Relaxed structures: C2/m HgCdO2(11-1) on P21/m Zn3Mo2O9(001)

5 cells of HgCdO2(11-1) on 2 of Zn3Mo2O9(001), with [011] along [010]; the film is strained by −1.6% and −3.4% in the plane and +4.7% along its normal. The learned potential PET-MAD placed the film on the substrate, for up to three pairs of terminations. DFT then relaxed up to 6 Å on each side of the interface, with the rest of the substrate held and the rest of the film rigid, and the same atoms of each slab alone.

The interface (Cd40Hg40Mo24O188Zn36), relaxed in r2SCAN+rVV10:
328
Lattice="7.0909 0 0 0 15.4428 0 0 0 60.48" pbc="T T F"
O 1.774 5.267 7.82
O 1.774 12.989 7.82
O 5.31 1.805 7.882
O 5.31 9.526 7.882
O 5.32 4.227 9.324
O 5.32 11.948 9.324
Mo 5.317 2.444 9.439
Mo 5.317 10.166 9.439
Mo 1.773 5.644 9.458
Mo 1.773 13.365 9.458
O 0.24 6.542 9.864
O 3.308 6.542 9.865
O 0.24 14.264 9.864
O 3.308 14.263 9.865
Zn 5.317 5.953 10.034
Zn 5.317 13.674 10.034
O 3.802 1.856 10.262
O 6.835 1.854 10.255
O 3.802 9.577 10.262
O 6.835 9.576 10.255
O 1.773 4.128 10.396
O 1.773 11.849 10.396
Zn 1.772 2.271 10.5
Zn 1.772 9.992 10.5
Zn 3.556 0.105 11.566
Zn 7.076 0.112 11.565
O 5.318 7.033 11.63
Zn 3.556 7.827 11.566
Zn 7.076 7.834 11.565
O 5.318 14.755 11.63
O 1.774 0.823 11.759
O 1.774 8.544 11.759
O 5.316 3.938 12.827
O 5.316 11.659 12.827
O 0.345 6.164 13.135
O 3.201 6.163 13.133
O 0.345 13.886 13.135
O 3.201 13.884 13.133
Zn 5.317 5.869 13.194
Zn 5.317 13.59 13.194
O 3.889 1.473 13.319
O 6.748 1.477 13.315
O 3.889 9.194 13.319
O 6.748 9.199 13.315
Zn 1.773 1.754 13.459
Zn 1.773 9.476 13.459
O 1.773 3.695 13.592
O 1.773 11.416 13.592
Mo 5.318 2.427 13.749
Mo 5.318 10.148 13.749
Mo 1.773 5.428 13.886
Mo 1.773 13.15 13.886
O 5.318 5.999 15.12
O 5.318 13.72 15.12
O 1.773 1.165 15.276
O 1.773 8.886 15.276
O 5.318 2.796 15.467
O 5.318 10.517 15.467
O 1.773 5.683 15.624
O 1.773 13.404 15.624
Mo 5.318 6.253 16.858
Mo 5.318 13.975 16.858
Mo 1.773 1.534 16.994
Mo 1.773 9.255 16.994
O 5.318 0.266 17.151
O 5.318 7.987 17.151
Zn 5.318 2.194 17.325
Zn 5.318 9.915 17.325
O 0.34 2.492 17.435
O 3.205 2.492 17.435
O 0.34 10.214 17.435
O 3.205 10.214 17.435
O 3.886 5.502 17.6
O 6.75 5.502 17.6
Zn 1.773 5.821 17.56
O 3.886 13.223 17.6
O 6.75 13.223 17.6
Zn 1.773 13.543 17.56
O 1.773 0.023 17.903
O 1.773 7.744 17.903
O 5.318 3.13 19.035
O 5.318 10.852 19.035
Zn 0 3.894 19.081
Zn 3.545 3.894 19.081
O 1.773 4.658 19.127
Zn 0 11.615 19.081
Zn 3.545 11.615 19.081
O 1.773 12.379 19.127
O 5.318 0.044 20.259
O 5.318 7.765 20.259
Zn 5.318 1.967 20.602
O 0.341 2.286 20.563
O 3.205 2.286 20.563
Zn 5.318 9.688 20.602
O 0.341 10.008 20.563
O 3.205 10.008 20.563
O 3.886 5.296 20.728
O 6.751 5.296 20.728
O 3.886 13.017 20.728
O 6.751 13.017 20.728
Zn 1.773 5.594 20.837
Zn 1.773 13.316 20.837
O 1.773 7.522 21.011
O 1.773 15.243 21.011
Mo 5.318 6.254 21.168
Mo 5.318 13.976 21.168
Mo 1.773 1.534 21.305
Mo 1.773 9.256 21.305
O 5.318 2.105 22.538
O 5.318 9.826 22.538
O 1.773 4.992 22.695
O 1.773 12.713 22.695
O 5.318 6.623 22.886
O 5.318 14.345 22.886
O 1.773 1.789 23.042
O 1.773 9.51 23.042
Mo 5.318 2.359 24.276
Mo 5.318 10.081 24.276
O 5.312 4.112 24.419
Mo 1.773 5.361 24.413
O 5.361 11.831 24.444
Mo 1.773 13.082 24.413
Zn 5.369 6.043 24.68
Zn 5.387 13.743 24.715
O 0.357 6.348 24.8
O 3.204 6.336 24.8
O 3.239 14.026 24.779
O 0.374 14.095 24.876
O 3.877 1.578 25.015
O 6.757 1.621 25.025
O 6.745 9.254 24.958
O 3.853 9.363 25
Zn 1.724 9.617 24.959
Zn 1.741 1.912 25.079
O 1.667 11.542 25.246
O 1.766 3.861 25.36
Zn 3.563 15.38 26.34
O 5.286 7.015 26.371
Zn 3.533 7.732 26.408
O 5.273 14.535 26.534
Zn 7.053 7.76 26.602
O 1.788 8.487 26.586
O 1.883 0.723 26.741
Zn 0.071 15.284 26.713
O 5.208 3.502 27.002
O 5.691 10.915 26.993
O 3.08 12.698 27.204
Zn 5.217 5.404 27.448
O 0.182 5.726 27.493
O 3.219 5.737 27.623
Zn 5.267 12.921 27.619
O 0.399 13.539 27.768
O 6.777 1.259 28.2
Zn 1.812 9.521 28.203
Mo 5.458 2.455 28.42
Mo 1.665 5.211 28.376
O 6.899 8.953 28.379
O 3.904 9.215 28.383
Mo 1.903 12.859 28.488
O 1.605 3.478 28.64
Mo 5.455 10.11 28.557
Zn 1.888 1.464 28.655
O 3.971 1.551 28.765
O 1.696 11.151 29.152
O 5.105 11.845 29.211
O 2.796 14.013 29.434
O 5.871 3.569 29.686
O 1.533 6.139 29.837
O 1.764 0.876 30.536
O 5.899 9.889 30.581
O 4.74 6.819 30.721
O 0.475 13.07 30.708
O 3.196 3.728 31.107
Hg 3.111 7.82 31.269
Hg 5.902 14 31.29
Cd 6.604 7.734 31.416
Cd 0.84 10.956 31.419
Hg 0.193 1.699 31.453
Hg 4.384 10.912 31.491
Cd 3.699 1.651 31.561
Cd 5.059 4.75 31.622
Cd 2.271 14.115 31.6
Hg 1.569 4.595 31.821
O 1.432 8.793 31.846
O 4.32 14.962 32.055
O 2.828 11.895 32.2
O 5.689 2.505 32.286
O 7.021 5.636 32.275
O 6.024 8.094 33.637
O 0.311 11.116 33.626
O 3.148 1.775 33.774
O 1.768 14.223 33.751
O 4.556 4.946 33.854
Cd 0.883 9.012 34.329
Hg 4.426 9.022 34.34
Cd 5.133 2.811 34.443
Cd 6.527 5.936 34.438
Cd 2.288 12.071 34.407
Hg 5.835 12.078 34.36
Cd 3.773 15.145 34.401
Hg 0.184 15.184 34.432
Hg 1.588 2.774 34.469
Hg 2.976 5.941 34.47
O 5.694 0.679 35.132
O 0.03 3.79 35.138
O 1.396 6.944 35.096
O 2.827 9.942 35.067
O 4.276 13.037 35.1
O 3.156 0.039 36.612
O 4.574 3.128 36.612
O 5.992 6.216 36.612
O 0.319 9.305 36.612
O 1.737 12.393 36.612
Hg 1.555 0.902 37.33
Cd 5.102 0.903 37.33
Hg 2.974 3.99 37.33
Cd 6.52 3.991 37.33
Cd 0.847 7.08 37.33
Hg 4.392 7.079 37.33
Cd 2.265 10.168 37.33
Hg 5.81 10.167 37.33
Hg 0.137 13.256 37.33
Cd 3.683 13.257 37.33
O 7.046 1.764 38.048
O 1.374 4.853 38.048
O 2.792 7.941 38.048
O 4.21 11.03 38.048
O 5.628 14.119 38.048
O 4.732 1.159 39.578
O 6.15 4.248 39.578
O 0.477 7.336 39.578
O 1.895 10.425 39.578
O 3.314 13.513 39.578
Hg 3.132 2.022 40.296
Cd 6.678 2.023 40.296
Cd 1.005 5.111 40.296
Hg 4.55 5.11 40.296
Cd 2.423 8.2 40.296
Hg 5.968 8.199 40.296
Hg 0.295 11.287 40.296
Cd 3.841 11.288 40.296
Hg 1.713 14.376 40.296
Cd 5.26 14.377 40.296
O 1.532 2.884 41.014
O 2.95 5.973 41.014
O 4.368 9.061 41.014
O 5.786 12.15 41.014
O 0.113 15.239 41.014
O 6.308 2.279 42.544
O 0.635 5.368 42.544
O 2.053 8.456 42.544
O 3.472 11.545 42.544
O 4.89 14.633 42.544
Hg 3.29 0.053 43.262
Cd 6.836 0.054 43.262
Cd 1.163 3.143 43.262
Hg 4.708 3.142 43.262
Cd 2.581 6.231 43.262
Hg 6.126 6.23 43.262
Hg 0.453 9.319 43.262
Cd 3.999 9.32 43.262
Hg 1.871 12.407 43.262
Cd 5.418 12.408 43.262
O 1.69 0.916 43.98
O 3.108 4.004 43.98
O 4.526 7.093 43.98
O 5.944 10.181 43.98
O 0.272 13.27 43.98
O 6.466 0.31 45.51
O 0.793 3.399 45.51
O 2.211 6.487 45.51
O 3.63 9.576 45.51
O 5.048 12.665 45.51
Cd 1.321 1.174 46.228
Hg 4.866 1.173 46.228
Cd 2.739 4.262 46.228
Hg 6.284 4.261 46.228
Hg 0.611 7.35 46.228
Cd 4.157 7.351 46.228
Hg 2.029 10.438 46.228
Cd 5.575 10.44 46.228
Hg 3.447 13.527 46.228
Cd 6.994 13.528 46.228
O 3.266 2.036 46.946
O 4.684 5.124 46.946
O 6.102 8.213 46.946
O 0.429 11.301 46.946
O 1.848 14.39 46.946
O 0.78 1.353 48.472
O 2.198 4.442 48.472
O 3.616 7.531 48.472
O 5.035 10.619 48.472
O 6.453 13.708 48.472
Hg 6.289 2.327 49.104
Hg 0.616 5.416 49.104
Hg 2.034 8.505 49.104
Hg 3.452 11.593 49.104
Hg 4.87 14.682 49.104
Cd 2.732 2.332 49.177
Cd 4.151 5.421 49.177
Cd 5.569 8.509 49.177
Cd 6.987 11.598 49.177
Cd 1.314 14.687 49.177
O 3.294 0.208 49.748
O 4.712 3.296 49.748
O 6.13 6.385 49.748
O 0.458 9.473 49.748
O 1.876 12.562 49.748
O 2.326 2.516 51.506
O 3.744 5.605 51.506
O 5.162 8.693 51.506
O 6.58 11.782 51.506
O 0.907 14.87 51.506
Cd 2.931 0.346 51.988
Cd 4.35 3.435 51.988
Cd 5.768 6.523 51.988
Cd 0.095 9.612 51.988
Cd 1.513 12.7 51.988
Hg 6.379 0.403 52.088
Hg 0.707 3.492 52.088
Hg 2.125 6.58 52.088
Hg 3.543 9.669 52.088
Hg 4.961 12.758 52.088
O 4.766 1.359 52.654
O 6.184 4.448 52.654
O 0.511 7.537 52.654
O 1.929 10.625 52.654
O 3.348 13.714 52.654
